Relaxed point defects in Sr4Tl2O7 (Cmcm)

Each is one defect in a periodic cell, named by the atoms that it adds and removes. Nearby atoms may have rearranged, and its site needn't be the most stable one. Unless it was free, the lattice is the bulk crystal's, which may come from another functional.

Sr in place of one Tl atom (O70Sr41Tl19, charge -1), loosely relaxed in r2SCAN:
130
Lattice="-8.579 -5.845 0 8.579 -5.845 0 0 0 20.9184" pbc="T T T"
O -1.715 -10.017 0.632
O 1.717 -10.016 0.632
O -3.421 -4.164 0.589
O 3.423 -4.166 0.592
O 0.001 -4.182 0.692
Sr -3.449 -8.592 1.624
Sr 0 -8.571 1.62
Sr 3.451 -8.593 1.624
Sr -1.738 -2.713 1.602
Sr 1.739 -2.713 1.603
O -1.808 -6.876 2.322
O 1.81 -6.876 2.322
O -5.153 -6.793 2.381
O 5.156 -6.793 2.38
O 0.001 -0.989 2.422
Tl -3.408 -5.546 3.327
Tl 3.41 -5.544 3.324
Tl -6.855 -5.562 3.351
Tl 6.857 -5.562 3.351
Sr 0.001 -5.54 3.415
O 0.001 -9.901 3.706
O -5.179 -4.061 3.709
O 5.18 -4.062 3.709
O -1.888 -3.895 3.71
O 1.889 -3.895 3.712
Sr -1.722 -8.566 5.243
Sr 1.723 -8.565 5.242
O -3.405 -6.751 5.215
O 3.409 -6.751 5.213
O -6.856 -6.73 5.246
O 6.86 -6.73 5.246
Sr -3.439 -2.669 5.223
Sr 3.439 -2.669 5.224
Sr 0 -2.616 5.226
O 0.001 -6.894 5.393
O -1.698 -4.075 6.745
O 1.703 -4.075 6.746
O 0.001 -9.948 6.768
O -5.135 -4.072 6.763
O 5.138 -4.072 6.763
Tl -6.856 -5.579 7.138
Tl -3.419 -5.583 7.086
Tl 0.002 -5.604 7.133
Tl 3.422 -5.584 7.083
Tl 6.859 -5.58 7.138
O -5.148 -6.852 8.049
O 5.149 -6.853 8.048
O -1.749 -6.841 8.098
O 1.75 -6.841 8.098
O 0.001 -1.025 8.054
Sr 0 -8.589 8.828
Sr -1.714 -2.772 8.837
Sr 1.715 -2.772 8.838
Sr -3.44 -8.602 8.851
Sr 3.441 -8.602 8.85
O -1.713 -10.055 9.79
O 1.714 -10.055 9.79
O -3.43 -4.196 9.832
O 0.001 -4.211 9.813
O 3.431 -4.196 9.835
Sr -5.144 -5.852 10.469
Sr -1.717 -5.852 10.486
Sr 1.72 -5.852 10.486
Sr 5.146 -5.852 10.469
Sr 0.001 -0.009 10.467
O 0.002 -7.497 11.142
O -1.713 -1.643 11.143
O 1.716 -1.642 11.145
O -3.432 -7.487 11.163
O 3.435 -7.487 11.162
Sr -1.714 -8.955 12.093
Sr 1.717 -8.956 12.093
Sr -3.427 -3.105 12.104
Sr 0.002 -3.102 12.099
Sr 3.43 -3.105 12.105
O 0.001 -10.698 12.894
O -5.147 -4.853 12.897
O 5.151 -4.853 12.898
O -1.712 -4.849 12.909
O 1.715 -4.849 12.909
Tl -6.863 -6.135 13.826
Tl -3.432 -6.139 13.827
Tl 0.001 -6.138 13.83
Tl 3.433 -6.139 13.826
Tl 6.865 -6.134 13.828
O -5.149 -7.64 14.186
O -1.714 -7.647 14.178
O 1.715 -7.647 14.177
O 5.151 -7.64 14.185
O 0.001 -1.796 14.184
Sr -3.429 -9.039 15.702
Sr 0.001 -9.034 15.7
Sr 3.432 -9.037 15.701
O -6.866 -4.955 15.7
O -3.431 -4.956 15.7
O 0 -4.956 15.699
O 3.431 -4.957 15.7
O 6.866 -4.956 15.703
Sr -1.713 -3.192 15.699
Sr 1.716 -3.193 15.699
O -5.149 -7.636 17.171
O -1.713 -7.642 17.178
O 1.714 -7.642 17.178
O 5.15 -7.636 17.17
O 0.002 -1.805 17.194
Tl -6.865 -6.146 17.595
Tl -3.431 -6.147 17.596
Tl 0.001 -6.144 17.591
Tl 3.433 -6.147 17.596
Tl 6.867 -6.147 17.598
O 0.002 -10.679 18.477
O -5.148 -4.828 18.462
O -1.71 -4.833 18.462
O 1.714 -4.833 18.462
O 5.151 -4.827 18.462
Sr -1.714 -8.937 19.274
Sr 1.718 -8.936 19.274
Sr -3.424 -3.093 19.254
Sr 0.003 -3.107 19.296
Sr 3.427 -3.093 19.256
O -3.44 -7.44 20.146
O 3.444 -7.438 20.145
O 0.002 -7.445 20.178
O -1.711 -1.582 20.157
O 1.715 -1.584 20.163
Sr 0.002 -11.661 20.915
Sr -5.141 -5.817 20.895
Sr -1.725 -5.833 20.906
Sr 1.727 -5.833 20.907
Sr 5.143 -5.818 20.895

Tl in place of one O atom (O69Sr40Tl21, charge +1), loosely relaxed in r2SCAN:
130
Lattice="-8.579 -5.845 0 8.579 -5.845 0 0 0 20.9184" pbc="T T T"
O 3.419 -4.202 0.548
O -1.714 -10.112 0.731
O 1.695 -10.102 0.714
O -3.431 -4.272 0.739
O 0.03 -4.289 0.821
Sr -3.461 -8.627 1.602
Sr -0.022 -8.558 1.611
Sr 3.424 -8.588 1.601
Sr 1.787 -2.695 1.562
Sr -1.742 -2.731 1.656
O -1.858 -6.854 2.25
O 1.848 -6.835 2.251
O -5.171 -6.816 2.369
O 5.135 -6.821 2.427
O 0.011 -1.028 2.435
Tl 0.217 -5.39 2.878
Tl -3.507 -5.469 3.054
Tl 6.868 -5.557 3.253
Tl -6.896 -5.525 3.268
Tl 3.46 -5.522 3.381
O -0.026 -9.835 3.714
O -5.255 -4.039 3.688
O 5.195 -4.048 3.714
O 2 -3.857 3.675
O -2.045 -3.89 3.773
Sr -1.8 -8.821 5.23
Sr 1.75 -8.693 5.23
O 3.227 -6.733 5.229
O -6.841 -6.616 5.23
O -3.153 -6.621 5.229
O 6.869 -6.629 5.23
Tl -1.202 -5.555 5.229
Sr -3.502 -2.541 5.23
Sr 0.056 -2.487 5.23
Sr 3.486 -2.497 5.23
O -0.026 -9.835 6.746
O 5.194 -4.049 6.745
O -2.045 -3.89 6.687
O -5.255 -4.039 6.771
O 2 -3.858 6.784
Tl 3.46 -5.523 7.079
Tl 6.868 -5.557 7.207
Tl -6.896 -5.525 7.192
Tl -3.507 -5.47 7.405
Tl 0.216 -5.391 7.581
O 5.135 -6.822 8.032
O 0.011 -1.028 8.024
O -5.171 -6.816 8.09
O -1.858 -6.854 8.208
O 1.847 -6.836 8.207
Sr -0.022 -8.559 8.848
Sr -1.742 -2.731 8.803
Sr -3.461 -8.627 8.857
Sr 3.424 -8.588 8.858
Sr 1.787 -2.696 8.896
O 0.03 -4.29 9.638
O -1.714 -10.113 9.727
O 1.695 -10.103 9.743
O -3.432 -4.273 9.72
O 3.419 -4.202 9.911
Sr -5.159 -5.853 10.541
Sr -1.731 -5.889 10.53
Sr 5.14 -5.868 10.475
Sr -0.012 -0.021 10.484
Sr 1.763 -5.878 10.593
O -1.712 -1.71 11.087
O -3.439 -7.495 11.211
O 0.001 -7.515 11.161
O 3.444 -7.533 11.182
O 1.706 -1.646 11.207
Sr -1.719 -8.983 12.102
Sr 1.709 -8.986 12.109
Sr -3.422 -3.123 12.105
Sr -0.004 -3.122 12.1
Sr 3.44 -3.125 12.149
O -0.006 -10.726 12.888
O -5.145 -4.851 12.91
O -1.71 -4.856 12.907
O 1.706 -4.853 12.944
O 5.159 -4.891 12.898
Tl -6.868 -6.167 13.812
Tl -3.432 -6.161 13.811
Tl -0.004 -6.162 13.829
Tl 3.44 -6.17 13.836
Tl 6.863 -6.156 13.838
O -1.708 -7.668 14.179
O 1.721 -7.664 14.181
O 5.154 -7.67 14.186
O -5.152 -7.641 14.208
O -0.02 -1.828 14.173
Sr 0.005 -9.051 15.689
Sr 3.43 -9.08 15.689
Sr -3.425 -9.032 15.689
O -6.881 -4.982 15.689
O -3.427 -4.984 15.688
O -0.005 -4.975 15.688
O 3.447 -4.961 15.689
O 6.862 -4.954 15.689
Sr -1.719 -3.218 15.689
Sr 1.712 -3.217 15.689
O -1.709 -7.668 17.198
O 1.721 -7.664 17.196
O 5.154 -7.67 17.191
O -5.152 -7.641 17.169
O -0.02 -1.828 17.204
Tl -0.004 -6.162 17.548
Tl 3.441 -6.169 17.541
Tl 6.863 -6.156 17.539
Tl -6.869 -6.167 17.566
Tl -3.432 -6.161 17.566
O 1.706 -4.852 18.433
O -0.006 -10.726 18.489
O -5.145 -4.85 18.467
O -1.709 -4.856 18.47
O 5.159 -4.891 18.479
Sr 3.44 -3.124 19.228
Sr -1.719 -8.983 19.275
Sr 1.709 -8.986 19.268
Sr -3.422 -3.123 19.273
Sr -0.004 -3.122 19.278
O -3.438 -7.494 20.166
O 0.001 -7.515 20.216
O 3.444 -7.533 20.195
O 1.706 -1.645 20.169
O -1.711 -1.71 20.291
Sr -5.159 -5.853 20.836
Sr -1.731 -5.888 20.847
Sr 1.764 -5.878 20.784
Sr 5.14 -5.867 20.902
Sr -0.012 -0.02 20.894

Tl in place of one O atom (O69Sr40Tl21, charge +3), loosely relaxed in r2SCAN:
130
Lattice="-8.579 -5.845 0 8.579 -5.845 0 0 0 20.9184" pbc="T T T"
Sr 5.146 -5.879 0
O 3.438 -4.235 0.66
O -1.709 -10.168 0.833
O 1.714 -10.162 0.813
O 0.025 -4.275 0.757
O -3.423 -4.33 0.87
Sr -3.418 -8.607 1.63
Sr 0.001 -8.594 1.636
Sr 3.408 -8.582 1.633
Sr 1.797 -2.691 1.589
Sr -1.739 -2.72 1.653
O 1.744 -6.817 2.346
O -5.131 -6.866 2.438
O -1.67 -6.759 2.354
O 0.018 -1.056 2.442
O 5.126 -6.883 2.461
Tl 0.127 -5.321 2.725
Tl -3.496 -5.46 3.101
Tl 6.864 -5.581 3.214
Tl -6.885 -5.528 3.263
Tl 3.425 -5.542 3.367
O -0.028 -9.873 3.728
O 5.089 -4.062 3.717
O -5.169 -4.027 3.721
O 1.72 -4.01 3.675
O -1.697 -4.064 3.755
Sr -1.827 -8.952 5.228
Sr 1.745 -8.68 5.225
O 3.289 -6.772 5.217
O -6.831 -6.619 5.23
O -3.212 -6.629 5.229
O 6.842 -6.618 5.228
Tl -1.089 -5.868 5.229
Sr -3.447 -2.582 5.223
Sr 0.035 -2.526 5.227
Sr 3.465 -2.491 5.232
O -0.028 -9.872 6.727
O -1.689 -4.061 6.698
O 5.089 -4.059 6.744
O -5.166 -4.025 6.73
O 1.731 -4.006 6.786
Tl 3.428 -5.55 7.06
Tl 6.866 -5.579 7.242
Tl -6.883 -5.525 7.196
Tl -3.494 -5.457 7.356
Tl 0.133 -5.317 7.73
O -5.129 -6.865 8.019
O 5.125 -6.878 7.991
O 0.021 -1.053 8.017
O -1.667 -6.757 8.1
O 1.75 -6.812 8.101
Sr -3.418 -8.605 8.832
Sr 0.003 -8.59 8.817
Sr 3.411 -8.579 8.818
Sr -1.737 -2.717 8.799
Sr 1.802 -2.688 8.874
O -1.708 -10.163 9.625
O 1.715 -10.162 9.634
O -3.421 -4.33 9.578
O 0.029 -4.27 9.698
O 3.441 -4.216 9.828
Sr -5.144 -5.864 10.509
Sr 5.146 -5.874 10.455
Sr -0.001 -0.034 10.477
Sr -1.724 -5.884 10.569
Sr 1.785 -5.88 10.598
O 3.449 -7.569 11.102
O -3.412 -7.527 11.116
O 0.013 -7.537 11.097
O -1.709 -1.727 11.054
O 1.724 -1.661 11.158
Sr -1.705 -8.977 12.094
Sr 1.719 -8.979 12.096
Sr -3.418 -3.103 12.102
Sr 0.011 -3.098 12.113
Sr 3.457 -3.111 12.115
O 0.007 -10.714 12.868
O -5.13 -4.852 12.872
O 5.169 -4.886 12.87
O -1.704 -4.845 12.896
O 1.723 -4.848 12.921
Tl -6.854 -6.141 13.812
Tl -3.425 -6.13 13.828
Tl 0.011 -6.134 13.843
Tl 3.452 -6.135 13.847
Tl 6.873 -6.127 13.841
O -5.132 -7.622 14.187
O -1.699 -7.64 14.159
O 1.732 -7.642 14.16
O 5.156 -7.644 14.17
O -0.006 -1.79 14.172
Sr -3.416 -9.005 15.688
Sr 0.014 -9.029 15.685
Sr 3.437 -9.036 15.685
O -6.861 -4.953 15.684
O -3.421 -4.939 15.684
O 0.008 -4.936 15.688
O 3.453 -4.928 15.689
O 6.868 -4.928 15.69
Sr -1.709 -3.176 15.686
Sr 1.727 -3.176 15.688
O -5.134 -7.627 17.197
O -1.704 -7.642 17.215
O 1.728 -7.643 17.211
O 5.157 -7.645 17.202
O -0.004 -1.791 17.202
Tl -3.427 -6.129 17.537
Tl 0.009 -6.136 17.532
Tl 3.451 -6.137 17.53
Tl 6.871 -6.13 17.537
Tl -6.856 -6.139 17.554
O 0.006 -10.719 18.508
O -5.132 -4.856 18.499
O 5.165 -4.888 18.509
O -1.707 -4.848 18.477
O 1.722 -4.85 18.456
Sr -1.708 -8.98 19.279
Sr 1.716 -8.983 19.274
Sr -3.42 -3.107 19.27
Sr 0.01 -3.101 19.26
Sr 3.454 -3.116 19.267
O 1.722 -1.672 20.229
O 3.446 -7.57 20.265
O -3.416 -7.539 20.269
O 0.01 -7.541 20.273
O -1.711 -1.729 20.315
Sr -1.729 -5.89 20.802
Sr 1.78 -5.885 20.775
Sr -5.147 -5.869 20.864
Sr -0.001 -0.038 20.897

Tl in place of one O atom (O69Sr40Tl21, charge +5), loosely relaxed in r2SCAN:
130
Lattice="-8.579 -5.845 0 8.579 -5.845 0 0 0 20.9184" pbc="T T T"
Sr -1.695 -5.931 0.012
Sr 1.695 -5.931 0.012
O -0.001 -4.32 0.814
O -1.728 -10.287 1.041
O 1.727 -10.288 1.042
O -3.412 -4.413 0.991
O 3.41 -4.41 0.986
Sr -3.441 -8.577 1.642
Sr 3.44 -8.577 1.643
Sr 0 -8.637 1.701
Sr -1.718 -2.782 1.659
Sr 1.717 -2.782 1.658
O -5.063 -6.946 2.374
O 5.062 -6.945 2.374
O -1.673 -6.941 2.504
O 1.673 -6.941 2.504
O -0.001 -0.597 2.811
Tl -6.469 -5.484 3.04
Tl 6.47 -5.485 3.04
Tl -3.308 -5.483 3.269
Tl 0 -5.544 3.267
Tl 3.308 -5.483 3.271
O -1.671 -3.998 3.747
O 1.672 -3.998 3.747
O -5.167 -3.929 3.784
O 5.166 -3.933 3.783
Tl -0.001 -11.429 5.082
O 0.001 -6.558 5.244
O -3.587 -6.509 5.202
O 3.588 -6.51 5.203
Sr -3.435 -2.64 5.222
Sr 3.434 -2.641 5.224
O -6.784 -6.641 5.253
O 6.787 -6.645 5.256
Sr -0.001 -2.916 5.263
Sr -1.854 -8.125 5.37
Sr 1.854 -8.126 5.369
O -0.001 -9.65 6.252
O -1.722 -3.997 6.726
O 1.722 -3.996 6.726
O -5.16 -3.954 6.768
O 5.161 -3.954 6.768
Tl 0 -5.495 7.248
Tl -3.402 -5.448 7.185
Tl 3.402 -5.449 7.185
Tl -6.648 -5.432 7.457
Tl 6.648 -5.432 7.456
O -1.727 -6.906 7.914
O 1.726 -6.905 7.915
O 0.001 -0.772 7.875
O -5.074 -6.85 8.076
O 5.073 -6.849 8.077
Sr 0 -8.613 8.673
Sr -1.719 -2.719 8.795
Sr 1.718 -2.72 8.796
Sr -3.461 -8.536 8.86
Sr 3.46 -8.536 8.86
O -1.717 -10.198 9.507
O 1.715 -10.197 9.507
O -3.415 -4.295 9.62
O -0.001 -4.315 9.553
O 3.415 -4.296 9.62
Sr -1.701 -5.884 10.425
Sr 1.701 -5.884 10.424
Sr -5.114 -5.862 10.538
Sr 5.114 -5.862 10.539
Sr 0 -0.019 10.52
O 0 -7.63 10.912
O -3.426 -7.525 11.142
O 3.427 -7.525 11.144
O -1.708 -1.681 11.054
O 1.709 -1.681 11.054
Sr -1.701 -8.929 12.085
Sr 1.701 -8.929 12.085
Sr -3.408 -3.111 12.086
Sr 0.001 -3.107 12.065
Sr 3.409 -3.111 12.087
O -1.702 -4.875 12.822
O 1.703 -4.875 12.822
O 0.001 -10.685 12.861
O -5.157 -4.822 12.879
O 5.158 -4.821 12.879
Tl -6.863 -6.105 13.825
Tl -3.424 -6.129 13.786
Tl -0.001 -6.09 13.832
Tl 3.423 -6.13 13.785
Tl 6.862 -6.105 13.825
O -5.153 -7.612 14.148
O -1.694 -7.618 14.141
O 1.692 -7.618 14.141
O 5.151 -7.612 14.148
O -0.001 -1.772 14.141
Sr -3.434 -9.018 15.636
Sr 0 -8.99 15.639
Sr 3.434 -9.018 15.635
O -6.873 -4.922 15.693
O -3.416 -4.927 15.658
O -0.001 -4.877 15.669
O 3.413 -4.927 15.658
O 6.87 -4.922 15.692
Sr -1.719 -3.13 15.66
Sr 1.719 -3.13 15.66
O -5.144 -7.629 17.214
O -1.694 -7.618 17.186
O 1.692 -7.618 17.185
O 5.142 -7.629 17.214
O -0.001 -1.783 17.233
Tl -6.866 -6.118 17.528
Tl -3.427 -6.121 17.498
Tl -0.001 -6.086 17.482
Tl 3.426 -6.121 17.498
Tl 6.866 -6.118 17.528
O -5.148 -4.859 18.513
O -1.713 -4.906 18.545
O 1.714 -4.906 18.545
O 5.149 -4.859 18.512
O 0.001 -10.719 18.561
Sr -1.717 -8.94 19.209
Sr 1.718 -8.94 19.208
Sr -3.41 -3.125 19.252
Sr 0 -3.137 19.308
Sr 3.41 -3.125 19.253
O -3.425 -7.611 20.286
O 3.426 -7.612 20.286
O -1.713 -1.719 20.348
O 1.714 -1.718 20.347
O 0.001 -7.709 20.453
Sr -5.103 -5.911 20.83
Sr 5.102 -5.911 20.829
Sr 0 -0.043 20.863

Tl in place of one O atom (O69Sr40Tl21, charge +2, atomic moments summing to 0.8 μB), loosely relaxed in r2SCAN:
130
Lattice="-8.579 -5.845 0 8.579 -5.845 0 0 0 20.9184" pbc="T T T"
O 3.426 -4.207 0.596
O -1.716 -10.137 0.789
O 1.7 -10.134 0.778
O -3.433 -4.301 0.813
O 0.025 -4.278 0.788
Sr -3.441 -8.608 1.615
Sr -0.013 -8.572 1.629
Sr 3.412 -8.58 1.621
Sr 1.791 -2.685 1.577
Sr -1.747 -2.719 1.654
O -1.765 -6.796 2.306
O 1.793 -6.824 2.31
O 5.128 -6.854 2.443
O -5.154 -6.841 2.408
O 0.01 -1.04 2.435
Tl 0.152 -5.341 2.781
Tl -3.505 -5.459 3.086
Tl 6.859 -5.567 3.231
Tl -6.896 -5.523 3.265
Tl 3.435 -5.539 3.387
O -0.036 -9.853 3.723
O 5.122 -4.054 3.712
O -5.207 -4.031 3.709
O 1.833 -3.941 3.677
O -1.847 -3.976 3.768
Sr -1.828 -8.891 5.229
Sr 1.745 -8.68 5.23
O 3.276 -6.765 5.23
O -6.846 -6.614 5.23
O -3.196 -6.63 5.229
O 6.844 -6.618 5.23
Tl -1.128 -5.736 5.229
Sr -3.46 -2.585 5.23
Sr 0.03 -2.512 5.23
Sr 3.454 -2.5 5.229
O -0.036 -9.853 6.736
O 5.122 -4.054 6.747
O -1.846 -3.976 6.691
O -5.206 -4.031 6.75
O 1.833 -3.941 6.782
Tl 3.435 -5.539 7.073
Tl 6.859 -5.567 7.229
Tl -6.896 -5.522 7.195
Tl -3.505 -5.46 7.373
Tl 0.151 -5.341 7.678
O 5.128 -6.854 8.016
O 0.009 -1.04 8.023
O -5.154 -6.842 8.051
O 1.793 -6.825 8.149
O -1.765 -6.797 8.153
Sr -3.441 -8.609 8.843
Sr -0.013 -8.572 8.83
Sr 3.412 -8.581 8.838
Sr -1.747 -2.719 8.805
Sr 1.791 -2.685 8.882
O -3.433 -4.301 9.646
O -1.716 -10.138 9.669
O 1.7 -10.135 9.68
O 0.025 -4.278 9.67
O 3.426 -4.207 9.863
Sr -5.158 -5.856 10.524
Sr 5.138 -5.868 10.465
Sr -0.011 -0.024 10.481
Sr -1.736 -5.882 10.556
Sr 1.773 -5.879 10.597
O 3.441 -7.552 11.137
O 0.002 -7.524 11.125
O -1.715 -1.715 11.074
O -3.43 -7.512 11.153
O 1.709 -1.654 11.177
Sr -1.717 -8.976 12.097
Sr 1.708 -8.979 12.101
Sr -3.426 -3.109 12.103
Sr -0.001 -3.105 12.109
Sr 3.444 -3.114 12.129
O -0.004 -10.714 12.876
O 5.158 -4.884 12.881
O -5.143 -4.847 12.888
O -1.713 -4.845 12.902
O 1.71 -4.847 12.928
Tl -6.866 -6.146 13.814
Tl -3.435 -6.137 13.825
Tl -0.001 -6.142 13.839
Tl 3.442 -6.146 13.844
Tl 6.863 -6.136 13.839
O 5.149 -7.652 14.178
O -5.146 -7.627 14.195
O -1.709 -7.649 14.168
O 1.722 -7.649 14.17
O -0.017 -1.804 14.173
Sr -3.424 -9.011 15.689
Sr 0.005 -9.033 15.689
Sr 3.428 -9.048 15.689
O -6.874 -4.96 15.689
O -3.428 -4.952 15.689
O -0.002 -4.946 15.689
O 3.444 -4.934 15.689
O 6.861 -4.935 15.688
Sr -1.718 -3.188 15.689
Sr 1.715 -3.185 15.689
O 5.149 -7.652 17.199
O -5.145 -7.627 17.182
O -1.709 -7.649 17.209
O 1.722 -7.649 17.207
O -0.017 -1.803 17.204
Tl -0.001 -6.142 17.539
Tl 3.442 -6.145 17.533
Tl 6.863 -6.136 17.538
Tl -6.866 -6.146 17.563
Tl -3.435 -6.137 17.553
O 1.71 -4.847 18.449
O -0.004 -10.714 18.501
O 5.158 -4.884 18.496
O -5.143 -4.846 18.489
O -1.713 -4.845 18.476
Sr 3.444 -3.113 19.248
Sr -1.717 -8.976 19.28
Sr 1.708 -8.979 19.276
Sr -3.426 -3.109 19.274
Sr -0.001 -3.105 19.268
O 3.441 -7.552 20.241
O -3.43 -7.512 20.224
O 1.709 -1.653 20.2
O 0.002 -7.524 20.252
O -1.715 -1.715 20.303
Sr -1.735 -5.882 20.821
Sr 1.773 -5.879 20.78
Sr -5.158 -5.856 20.854
Sr 5.138 -5.868 20.912
Sr -0.012 -0.024 20.897

Tl in place of one O atom (O69Sr40Tl21, charge +4, atomic moments summing to 0.8 μB), relaxed in r2SCAN:
130
Lattice="-8.579 -5.845 0 8.579 -5.845 0 0 0 20.9184" pbc="T T T"
O 3.439 -4.25 0.672
O 0.025 -4.296 0.775
O -1.707 -10.196 0.874
O 1.719 -10.195 0.862
O -3.416 -4.363 0.906
Sr -3.421 -8.624 1.637
Sr 0.006 -8.605 1.645
Sr 3.409 -8.579 1.634
Sr 1.799 -2.699 1.593
Sr -1.732 -2.717 1.653
O -5.131 -6.887 2.444
O -1.645 -6.75 2.446
O 1.747 -6.827 2.36
O 5.128 -6.896 2.478
O 0.019 -1.072 2.463
Tl 0.151 -5.328 2.729
Tl -3.529 -5.444 3.028
Tl 6.863 -5.567 3.193
Tl -6.89 -5.526 3.237
Tl 3.431 -5.549 3.368
O -0.026 -9.868 3.735
O 5.071 -4.057 3.728
O -5.145 -4.031 3.72
O 1.698 -4.024 3.69
O -1.691 -4.03 3.766
Sr -1.824 -8.957 5.227
Sr 1.765 -8.737 5.226
O 3.249 -6.774 5.217
O -6.798 -6.582 5.23
O -3.211 -6.627 5.229
O 6.829 -6.574 5.229
Tl -1.255 -5.706 5.228
Sr -3.459 -2.527 5.222
Sr 3.452 -2.509 5.231
Sr 0.039 -2.44 5.227
O -0.026 -9.866 6.719
O 5.072 -4.053 6.733
O -5.141 -4.028 6.732
O -1.681 -4.027 6.688
O 1.711 -4.017 6.77
Tl 3.434 -5.554 7.055
Tl -6.889 -5.522 7.222
Tl 6.865 -5.564 7.263
Tl -3.527 -5.44 7.427
Tl 0.156 -5.32 7.724
O -5.129 -6.883 8.016
O 5.126 -6.887 7.975
O -1.644 -6.744 8.009
O 0.02 -1.067 7.997
O 1.751 -6.821 8.085
Sr -3.423 -8.62 8.825
Sr 0.007 -8.598 8.806
Sr 3.41 -8.573 8.817
Sr -1.731 -2.711 8.8
Sr 1.803 -2.694 8.87
O -3.415 -4.357 9.546
O -1.706 -10.189 9.585
O 1.719 -10.192 9.586
O 0.028 -4.289 9.679
O 3.442 -4.228 9.819
Sr -5.148 -5.874 10.53
Sr 5.146 -5.883 10.459
Sr 0 -0.044 10.481
Sr -1.715 -5.894 10.574
Sr 1.789 -5.891 10.605
O -1.709 -1.743 11.039
O 0.013 -7.554 11.072
O 3.451 -7.586 11.091
O -3.406 -7.538 11.088
O 1.723 -1.674 11.142
Sr -1.705 -8.976 12.099
Sr 1.718 -8.978 12.104
Sr -3.415 -3.099 12.12
Sr 0.015 -3.097 12.122
Sr 3.46 -3.114 12.114
O 0.009 -10.714 12.857
O 5.172 -4.887 12.861
O -5.129 -4.847 12.87
O -1.704 -4.85 12.882
O 1.724 -4.848 12.915
Tl -6.854 -6.133 13.82
Tl -3.424 -6.122 13.837
Tl 6.874 -6.117 13.847
Tl 0.012 -6.127 13.851
Tl 3.454 -6.127 13.852
O -5.13 -7.614 14.181
O -1.699 -7.633 14.155
O 1.732 -7.635 14.156
O 5.159 -7.635 14.172
O -0.006 -1.78 14.17
Sr -3.415 -8.996 15.687
Sr 0.015 -9.019 15.684
Sr 3.437 -9.027 15.684
O -6.861 -4.943 15.686
O -3.417 -4.928 15.686
O 0.006 -4.926 15.688
O 3.455 -4.918 15.688
O 6.87 -4.916 15.689
Sr -1.707 -3.162 15.685
Sr 1.729 -3.169 15.687
O -5.131 -7.621 17.202
O -1.702 -7.635 17.219
O 1.73 -7.637 17.215
O 5.159 -7.636 17.2
O -0.004 -1.783 17.203
Tl -6.855 -6.134 17.547
Tl -3.425 -6.124 17.531
Tl 0.011 -6.13 17.524
Tl 3.453 -6.13 17.522
Tl 6.873 -6.121 17.53
O 0.008 -10.72 18.518
O -5.13 -4.854 18.503
O -1.706 -4.856 18.493
O 1.724 -4.851 18.461
O 5.168 -4.891 18.517
Sr -1.707 -8.981 19.273
Sr 1.717 -8.983 19.267
Sr -3.417 -3.104 19.251
Sr 0.013 -3.102 19.251
Sr 3.458 -3.12 19.267
O 1.722 -1.688 20.243
O -3.409 -7.552 20.297
O 0.011 -7.559 20.297
O 3.45 -7.59 20.278
O -1.71 -1.747 20.332
Sr -5.15 -5.881 20.844
Sr -1.719 -5.901 20.798
Sr 1.785 -5.898 20.767
Sr 5.146 -5.89 20.914
Sr 0 -0.05 20.893
